Relaxed surfaces of PrZr2Ir2 (I4/mmm)

Miller indices refer to the conventional cell with roughly a = 4.6 Å, c = 11.0 Å. A slab's termination, or an adsorbate's site, needn't be the most stable one. Unless it was free, the lattice is the bulk crystal's, which may come from another functional.

A (001) slab with Pr beyond the crystal's formula (Ir4Pr3Zr4), relaxed in r2SCAN:
11
Lattice="4.5538 0 0 0 4.5538 0 0 0 26.4684" pbc="T T F"
Pr 0 0 8.007
Ir 2.277 2.277 9.095
Zr 2.277 0 10.505
Zr 0 2.277 10.505
Ir 0 0 11.912
Pr 2.277 2.277 13.234
Ir 0 0 14.557
Zr 2.277 0 15.964
Zr 0 2.277 15.964
Ir 2.277 2.277 17.374
Pr 0 0 18.462

A (001) slab with Pr3 beyond the crystal's formula (Ir4Pr5Zr4), relaxed in r2SCAN:
13
Lattice="4.5538 0 0 0 4.5538 0 0 0 29.0518" pbc="T T F"
Pr 0 0 7.532
Pr 2.277 2.277 9.263
Ir 0 0 10.376
Zr 2.277 0 11.799
Zr 0 2.277 11.799
Ir 2.277 2.277 13.219
Pr 0 0 14.526
Ir 2.277 2.277 15.833
Zr 2.277 0 17.253
Zr 0 2.277 17.253
Ir 0 0 18.676
Pr 2.277 2.277 19.789
Pr 0 0 21.52
